Relaxed structures from a DFT study of Cd on Si's site in Si (Fd-3m)

They can include metastable forms, forms that only their symmetry keeps from distorting, and reference structures, such as a clean host or a free molecule. Many lattices were held, and may come from another functional. Learned potentials proposed many of the starting structures, and made any amorphous part.

A supercell with the defect (1 Cd and 215 Si atoms, charge -2), relaxed in r2SCAN:
216
Lattice="16.3327 0 0 0 0 16.3327 0 -16.3327 0" pbc="T T T"
Si 0.68 -15.653 0.678
Si 6.134 -15.651 0.691
Si 11.569 -15.652 0.679
Si 3.402 -12.931 0.682
Si 8.848 -12.93 0.679
Si 14.29 -12.93 0.68
Si 0.682 -10.198 0.691
Si 6.124 -10.209 0.68
Si 11.569 -10.209 0.678
Si 3.403 -7.484 0.679
Si 8.848 -7.485 0.679
Si 14.291 -7.494 0.689
Si 0.681 -4.764 0.679
Si 6.124 -4.764 0.679
Si 11.571 -4.761 0.678
Si 3.402 -2.043 0.68
Si 8.838 -2.042 0.689
Si 14.292 -2.04 0.677
Si 4.762 -14.291 2.044
Si 10.209 -14.29 2.04
Si 15.652 -14.292 2.042
Si 2.042 -11.571 2.044
Si 7.485 -11.57 2.042
Si 12.929 -11.569 2.04
Si 4.763 -8.847 2.042
Si 10.209 -8.846 2.041
Si 15.652 -8.846 2.041
Si 2.043 -6.124 2.04
Si 7.486 -6.124 2.041
Si 12.93 -6.123 2.041
Si 4.764 -3.403 2.04
Si 10.21 -3.403 2.041
Si 15.653 -3.401 2.041
Si 2.041 -0.681 2.042
Si 7.486 -0.681 2.041
Si 12.932 -0.68 2.041
Si 3.401 -15.653 3.406
Si 8.837 -15.651 3.394
Si 14.291 -15.653 3.407
Si 0.68 -12.932 3.406
Si 6.122 -12.93 3.405
Si 11.57 -12.931 3.403
Si 3.402 -10.211 3.405
Si 8.847 -10.209 3.403
Si 14.29 -10.199 3.394
Si 0.682 -7.496 3.393
Si 6.124 -7.486 3.403
Si 11.569 -7.484 3.404
Si 3.402 -4.763 3.403
Si 8.849 -4.764 3.404
Si 14.29 -4.763 3.403
Si 0.68 -2.042 3.407
Si 6.134 -2.043 3.394
Si 11.569 -2.042 3.403
Si 15.648 -11.551 4.746
Si 15.654 -6.144 4.744
Si 4.781 -0.685 4.746
Si 10.189 -0.678 4.744
Si 2.032 -14.301 4.774
Si 7.484 -14.291 4.765
Si 12.929 -14.289 4.766
Si 4.76 -11.573 4.768
Si 10.209 -11.57 4.765
Si 2.042 -8.849 4.765
Si 7.486 -8.847 4.764
Si 12.929 -8.846 4.764
Si 4.763 -6.124 4.765
Si 10.211 -6.121 4.766
Si 2.043 -3.404 4.766
Si 7.487 -3.403 4.764
Si 12.939 -3.394 4.771
Si 15.652 -0.681 4.772
Si 0.674 -15.659 6.147
Si 6.121 -15.653 6.126
Si 11.543 -15.663 6.1
Si 3.397 -12.936 6.131
Si 8.846 -12.931 6.126
Si 14.301 -12.907 6.102
Si 0.68 -10.211 6.126
Si 6.122 -10.211 6.125
Si 11.57 -10.209 6.126
Si 3.402 -7.487 6.126
Si 8.848 -7.484 6.125
Si 14.29 -7.485 6.125
Si 0.67 -4.79 6.1
Si 6.124 -4.763 6.126
Si 11.573 -4.76 6.129
Si 3.425 -2.032 6.103
Si 8.848 -2.043 6.125
Si 14.295 -2.038 6.144
Si 4.753 -14.301 7.496
Si 10.21 -14.289 7.484
Si 15.619 -14.274 7.468
Si 2.032 -11.58 7.496
Si 7.484 -11.571 7.486
Si 12.929 -11.572 7.484
Si 4.762 -8.849 7.486
Si 10.209 -8.845 7.485
Si 15.652 -8.847 7.486
Si 2.044 -6.123 7.484
Si 7.487 -6.124 7.485
Si 12.939 -6.116 7.493
Si 4.761 -3.404 7.484
Si 10.217 -3.394 7.493
Si 15.685 -3.424 7.464
Si 2.059 -0.714 7.469
Si 7.485 -0.681 7.486
Si 12.91 -0.647 7.464
Si 8.849 -15.653 8.847
Si 14.219 -15.583 8.777
Si 6.122 -12.932 8.847
Si 3.401 -10.211 8.847
Si 8.837 -10.199 8.845
Si 14.291 -10.212 8.848
Si 0.68 -7.484 8.847
Si 6.134 -7.496 8.845
Si 11.569 -7.484 8.846
Si 8.849 -4.764 8.846
Si 14.297 -4.745 8.85
Si 0.749 -2.116 8.779
Si 6.121 -2.042 8.848
Si 11.588 -2.036 8.85
Si 3.381 -15.659 8.854
Si 0.674 -12.952 8.854
Si 11.543 -12.905 8.857
Si 3.428 -4.79 8.857
Si 2.059 -14.274 10.241
Si 7.485 -14.292 10.208
Si 12.909 -14.269 10.175
Si 4.782 -11.551 10.212
Si 15.652 -11.577 10.208
Si 10.189 -11.549 10.206
Si 2.041 -8.847 10.208
Si 7.486 -8.846 10.209
Si 12.932 -8.846 10.207
Si 4.784 -6.144 10.206
Si 10.191 -6.142 10.21
Si 15.653 -6.116 10.207
Si 2.064 -3.424 10.175
Si 7.487 -3.401 10.207
Si 12.913 -3.42 10.236
Si 4.756 -0.681 10.208
Si 10.217 -0.679 10.207
Cd 15.654 -0.678 10.209
Si 6.121 -15.653 11.569
Si 11.588 -15.655 11.563
Si 0.751 -15.582 11.645
Si 3.425 -12.907 11.559
Si 8.848 -12.931 11.57
Si 14.295 -12.95 11.565
Si 0.68 -10.212 11.569
Si 6.134 -10.199 11.57
Si 11.569 -10.209 11.57
Si 3.402 -7.485 11.57
Si 8.838 -7.494 11.569
Si 14.292 -7.482 11.568
Si 6.124 -4.763 11.57
Si 11.547 -4.785 11.557
Si 0.677 -4.745 11.563
Si 14.221 -2.112 11.64
Si 3.383 -2.038 11.565
Si 8.851 -2.04 11.568
Si 4.761 -14.289 12.931
Si 10.217 -14.299 12.921
Si 2.043 -11.572 12.931
Si 7.487 -11.569 12.931
Si 12.939 -11.577 12.921
Si 4.764 -8.846 12.931
Si 10.21 -8.846 12.93
Si 15.653 -8.846 12.928
Si 2.034 -6.116 12.921
Si 7.486 -6.123 12.93
Si 12.931 -6.119 12.929
Si 4.756 -3.394 12.921
Si 10.213 -3.402 12.929
Si 15.624 -3.42 12.948
Si 7.487 -0.68 12.928
Si 12.912 -0.709 12.948
Si 15.685 -14.269 12.952
Si 2.064 -0.648 12.952
Si 3.428 -15.663 14.318
Si 8.848 -15.652 14.291
Si 14.297 -15.656 14.272
Si 0.67 -12.905 14.318
Si 6.124 -12.931 14.29
Si 11.573 -12.934 14.287
Si 3.402 -10.209 14.29
Si 8.849 -10.209 14.291
Si 14.29 -10.209 14.291
Si 0.681 -7.484 14.291
Si 6.124 -7.484 14.291
Si 11.571 -7.484 14.289
Si 3.399 -4.76 14.287
Si 8.849 -4.762 14.289
Si 14.303 -4.785 14.313
Si 0.677 -2.036 14.272
Si 6.124 -2.042 14.291
Si 11.547 -2.029 14.313
Si 12.939 -14.299 15.643
Si 10.211 -11.571 15.649
Si 4.762 -6.121 15.649
Si 10.21 -6.123 15.65
Si 2.034 -3.394 15.643
Si 12.931 -3.402 15.647
Si 15.653 -0.679 15.643
Si 2.044 -14.289 15.65
Si 7.487 -14.29 15.651
Si 4.763 -11.57 15.651
Si 15.654 -11.548 15.671
Si 2.043 -8.845 15.651
Si 7.486 -8.846 15.651
Si 12.93 -8.846 15.65
Si 15.65 -6.142 15.67
Si 7.486 -3.403 15.65
Si 4.784 -0.678 15.672
Si 10.191 -0.683 15.67
